Relaxed structures from a DFT study of Y on Al's site next to interstitial H in Al2O3 (R-3c)

They can include metastable forms, forms that only their symmetry keeps from distorting, and reference structures, such as a clean host or a free molecule. Many lattices were held, and may come from another functional. Learned potentials proposed many of the starting structures, and made any amorphous part.

A supercell with the defect (31 Al, 1 H, 48 O and 1 Y atoms, charge +1), relaxed in r2SCAN:
81
Lattice="4.7596 8.2438 0 9.5191 0 0 4.7596 -2.7479 -8.6642" pbc="T T T"
Al 9.531 0.017 -8.469
Al 14.266 0.002 -8.419
Al 11.898 4.145 -8.404
Al 16.656 4.097 -8.433
O 5.669 -1.368 -7.587
O 7.869 -0.087 -7.612
O 12.613 -0.127 -7.57
O 10.239 1.487 -7.606
O 14.989 1.469 -7.574
O 8.067 2.744 -7.603
O 12.8 2.731 -7.614
O 10.242 4.009 -7.602
O 15.011 3.957 -7.603
O 12.642 5.631 -7.557
O 17.382 5.602 -7.616
O 10.382 -1.376 -7.533
Al 14.305 5.363 -6.768
Al 9.499 5.49 -6.751
Al 7.132 1.385 -6.749
Al 11.885 1.37 -6.749
Al 7.053 -1.361 -6.305
H 9.289 -0.88 -6.285
Al 14.263 2.71 -6.263
Al 9.519 2.752 -6.282
Al 11.905 -1.376 -6.25
O 8.807 -1.275 -5.516
O 13.483 4.215 -5.498
O 15.781 5.443 -5.5
O 4.023 -1.486 -5.416
O 6.408 0.107 -5.418
O 11.16 0.13 -5.421
O 8.601 1.398 -5.427
O 13.351 1.368 -5.411
O 6.413 2.611 -5.44
O 11.163 2.63 -5.444
O 8.803 4.235 -5.448
O 10.956 5.51 -5.444
Al 4.757 -0.005 -4.567
Al 7.192 4.063 -4.608
Al 11.831 4.119 -4.611
Al 9.574 0.193 -4.462
Al 7.135 1.369 -4.094
Al 11.935 1.407 -4.092
Al 9.497 5.502 -4.093
Y 14.316 5.495 -3.776
O 8.084 -0.001 -3.251
O 7.936 2.819 -3.27
O 12.648 2.909 -3.274
O 10.378 4.109 -3.272
O 7.825 5.387 -3.271
O 10.397 -0.963 -3.192
O 3.324 0.042 -3.234
O 5.505 1.22 -3.242
O 10.29 1.376 -3.235
O 5.84 3.834 -3.223
O 12.33 5.415 -3.249
O 10.2 6.99 -3.239
Al 4.758 2.665 -2.397
Al 9.522 2.774 -2.399
Al 7.21 6.915 -2.37
Al 11.829 6.917 -2.385
Al 4.759 -0.001 -1.925
Al 9.557 0.046 -1.86
Al 7.16 4.067 -1.924
Al 11.845 4.141 -1.937
O 4.046 4.042 -1.163
O 6.376 5.604 -1.163
O 6.402 -0.111 -1.07
O 4.033 1.493 -1.087
O 8.796 1.495 -1.067
O 10.977 2.767 -1.076
O 8.784 4.004 -1.08
O 11.147 5.614 -1.056
O 8.595 6.877 -1.07
O 13.371 6.852 -1.139
O 1.678 -0.089 -1.02
O 6.225 2.714 -1.037
Al 2.388 1.404 -0.243
Al 7.154 1.362 -0.226
Al 4.764 5.498 -0.245
Al 9.505 5.481 -0.237

A supercell with the defect (31 Al, 1 H, 48 O and 1 Y atoms, charge +1), relaxed in HSE06:
81
Lattice="4.7596 8.2438 0 9.5191 0 0 4.7596 -2.7479 -8.6642" pbc="T T T"
Al 9.53 0.018 -8.468
Al 14.266 0.001 -8.418
Al 11.897 4.144 -8.403
Al 16.659 4.096 -8.433
O 5.669 -1.369 -7.587
O 7.868 -0.088 -7.611
O 12.612 -0.128 -7.57
O 10.239 1.486 -7.604
O 14.989 1.468 -7.574
O 8.067 2.743 -7.601
O 12.801 2.731 -7.613
O 10.242 4.009 -7.601
O 15.012 3.954 -7.605
O 12.641 5.631 -7.558
O 17.382 5.602 -7.616
O 10.38 -1.377 -7.532
Al 14.305 5.36 -6.779
Al 9.499 5.49 -6.752
Al 7.132 1.385 -6.75
Al 11.884 1.369 -6.75
Al 7.052 -1.359 -6.306
H 9.293 -0.887 -6.283
Al 14.262 2.708 -6.263
Al 9.519 2.752 -6.281
Al 11.905 -1.376 -6.249
O 8.807 -1.271 -5.516
O 13.484 4.216 -5.501
O 15.78 5.442 -5.503
O 4.023 -1.486 -5.416
O 6.407 0.108 -5.418
O 11.159 0.129 -5.419
O 8.6 1.401 -5.425
O 13.351 1.368 -5.411
O 6.412 2.612 -5.44
O 11.163 2.63 -5.443
O 8.803 4.236 -5.447
O 10.957 5.512 -5.443
Al 4.757 -0.005 -4.569
Al 7.195 4.063 -4.608
Al 11.829 4.118 -4.612
Al 9.573 0.197 -4.459
Al 7.134 1.37 -4.092
Al 11.936 1.407 -4.09
Al 9.497 5.503 -4.091
Y 14.317 5.496 -3.801
O 8.083 0.001 -3.25
O 7.934 2.821 -3.269
O 12.648 2.909 -3.274
O 10.38 4.11 -3.272
O 7.825 5.388 -3.271
O 10.391 -0.969 -3.189
O 3.324 0.041 -3.235
O 5.504 1.221 -3.242
O 10.291 1.375 -3.234
O 5.836 3.844 -3.219
O 12.34 5.414 -3.246
O 10.201 6.99 -3.24
Al 4.758 2.667 -2.397
Al 9.522 2.775 -2.401
Al 7.208 6.915 -2.37
Al 11.83 6.916 -2.385
Al 4.759 -0.001 -1.925
Al 9.557 0.043 -1.857
Al 7.157 4.069 -1.922
Al 11.848 4.142 -1.935
O 4.046 4.039 -1.157
O 6.379 5.605 -1.157
O 6.402 -0.112 -1.071
O 4.033 1.492 -1.087
O 8.797 1.495 -1.067
O 10.977 2.767 -1.076
O 8.784 4.004 -1.081
O 11.148 5.614 -1.057
O 8.595 6.877 -1.071
O 13.369 6.853 -1.135
O 1.678 -0.089 -1.02
O 6.225 2.713 -1.036
Al 2.388 1.404 -0.245
Al 7.154 1.361 -0.228
Al 4.765 5.497 -0.246
Al 9.505 5.48 -0.24

A supercell with the defect (31 Al, 1 H, 48 O and 1 Y atoms, charge +1), relaxed in PBEsol:
81
Lattice="4.7596 8.2438 0 9.5191 0 0 4.7596 -2.7479 -8.6642" pbc="T T T"
Al 9.524 0.022 -8.468
Al 14.266 0.002 -8.416
Al 11.898 4.143 -8.403
Al 16.657 4.099 -8.43
O 5.67 -1.369 -7.588
O 7.866 -0.087 -7.612
O 12.611 -0.129 -7.57
O 10.238 1.489 -7.606
O 14.988 1.47 -7.574
O 8.068 2.744 -7.603
O 12.801 2.731 -7.612
O 10.24 4.01 -7.602
O 15.011 3.954 -7.601
O 12.64 5.632 -7.557
O 17.378 5.606 -7.613
O 10.373 -1.37 -7.522
Al 7.132 1.384 -6.75
Al 11.884 1.369 -6.75
Al 14.299 5.36 -6.765
Al 9.501 5.493 -6.753
Al 7.063 -1.359 -6.301
H 9.339 -0.903 -6.307
Al 14.262 2.71 -6.259
Al 9.519 2.753 -6.28
Al 11.906 -1.377 -6.244
O 8.819 -1.278 -5.519
O 13.483 4.217 -5.492
O 15.776 5.442 -5.497
O 4.025 -1.487 -5.415
O 6.41 0.108 -5.416
O 11.161 0.13 -5.422
O 8.597 1.4 -5.427
O 13.35 1.367 -5.411
O 6.412 2.611 -5.44
O 11.162 2.627 -5.442
O 8.804 4.238 -5.447
O 10.956 5.512 -5.444
Al 4.758 -0.005 -4.568
Al 7.191 4.066 -4.61
Al 11.831 4.118 -4.613
Al 9.569 0.187 -4.47
Al 7.134 1.372 -4.092
Al 11.932 1.405 -4.089
Al 9.498 5.502 -4.09
Y 14.315 5.495 -3.782
O 8.085 -0.001 -3.25
O 7.934 2.823 -3.269
O 12.645 2.911 -3.273
O 10.38 4.108 -3.272
O 7.823 5.385 -3.271
O 12.333 5.417 -3.257
O 10.396 -0.969 -3.201
O 3.324 0.042 -3.234
O 5.505 1.219 -3.24
O 10.287 1.371 -3.232
O 5.836 3.837 -3.23
O 10.199 6.99 -3.237
Al 4.754 2.666 -2.399
Al 9.521 2.774 -2.398
Al 7.208 6.912 -2.373
Al 11.831 6.918 -2.386
Al 4.757 -0.001 -1.92
Al 9.556 0.047 -1.864
Al 7.158 4.069 -1.923
Al 11.845 4.141 -1.936
O 4.045 4.042 -1.164
O 6.377 5.605 -1.162
O 6.401 -0.109 -1.065
O 4.031 1.493 -1.084
O 8.795 1.498 -1.068
O 10.975 2.767 -1.075
O 8.784 4.004 -1.079
O 11.15 5.616 -1.058
O 8.595 6.876 -1.068
O 13.368 6.854 -1.14
O 1.678 -0.093 -1.024
O 6.221 2.716 -1.038
Al 2.385 1.402 -0.244
Al 7.154 1.366 -0.229
Al 4.764 5.5 -0.248
Al 9.506 5.48 -0.239

A supercell with the defect (31 Al, 1 H, 48 O and 1 Y atoms, charge +1), relaxed in RPBE:
81
Lattice="4.7596 8.2438 0 9.5191 0 0 4.7596 -2.7479 -8.6642" pbc="T T T"
Al 9.528 0.019 -8.467
Al 14.265 0.002 -8.416
Al 11.899 4.144 -8.402
Al 16.657 4.098 -8.43
O 5.666 -1.369 -7.589
O 7.869 -0.083 -7.614
O 12.614 -0.125 -7.57
O 10.241 1.485 -7.607
O 14.99 1.467 -7.574
O 8.065 2.743 -7.605
O 12.796 2.732 -7.613
O 10.243 4.012 -7.604
O 15.013 3.959 -7.601
O 12.643 5.63 -7.556
O 17.382 5.6 -7.614
O 10.377 -1.376 -7.531
Al 7.131 1.385 -6.751
Al 11.885 1.369 -6.751
Al 14.303 5.364 -6.762
Al 9.5 5.492 -6.753
Al 7.057 -1.361 -6.302
H 9.307 -0.89 -6.29
Al 14.263 2.712 -6.258
Al 9.519 2.752 -6.282
Al 11.904 -1.377 -6.244
O 8.81 -1.277 -5.514
O 13.483 4.216 -5.491
O 15.779 5.444 -5.494
O 4.022 -1.483 -5.415
O 6.408 0.104 -5.417
O 11.159 0.127 -5.423
O 8.602 1.399 -5.429
O 13.355 1.368 -5.411
O 6.411 2.614 -5.442
O 11.161 2.631 -5.444
O 8.802 4.234 -5.449
O 10.958 5.511 -5.446
Al 4.758 -0.005 -4.569
Al 7.191 4.066 -4.612
Al 11.832 4.119 -4.615
Al 9.572 0.191 -4.466
Al 7.135 1.371 -4.092
Al 11.935 1.407 -4.089
Al 9.497 5.501 -4.091
Y 14.316 5.493 -3.766
O 8.082 -0.001 -3.251
O 7.938 2.818 -3.27
O 12.648 2.909 -3.274
O 10.376 4.108 -3.272
O 7.825 5.389 -3.272
O 12.329 5.423 -3.261
O 10.402 -0.967 -3.203
O 3.322 0.043 -3.233
O 5.508 1.22 -3.24
O 10.292 1.376 -3.231
O 5.836 3.829 -3.233
O 10.199 6.986 -3.238
Al 4.754 2.663 -2.398
Al 9.522 2.774 -2.397
Al 7.212 6.912 -2.372
Al 11.83 6.921 -2.386
Al 4.758 -0.001 -1.921
Al 9.558 0.047 -1.862
Al 7.159 4.067 -1.924
Al 11.845 4.142 -1.938
O 4.044 4.046 -1.168
O 6.375 5.6 -1.166
O 6.4 -0.107 -1.066
O 4.03 1.489 -1.085
O 8.793 1.494 -1.068
O 10.98 2.768 -1.075
O 8.782 4.008 -1.079
O 11.148 5.613 -1.058
O 8.599 6.876 -1.067
O 13.374 6.852 -1.144
O 1.677 -0.089 -1.022
O 6.226 2.715 -1.038
Al 2.386 1.403 -0.244
Al 7.153 1.363 -0.226
Al 4.765 5.499 -0.248
Al 9.506 5.481 -0.238
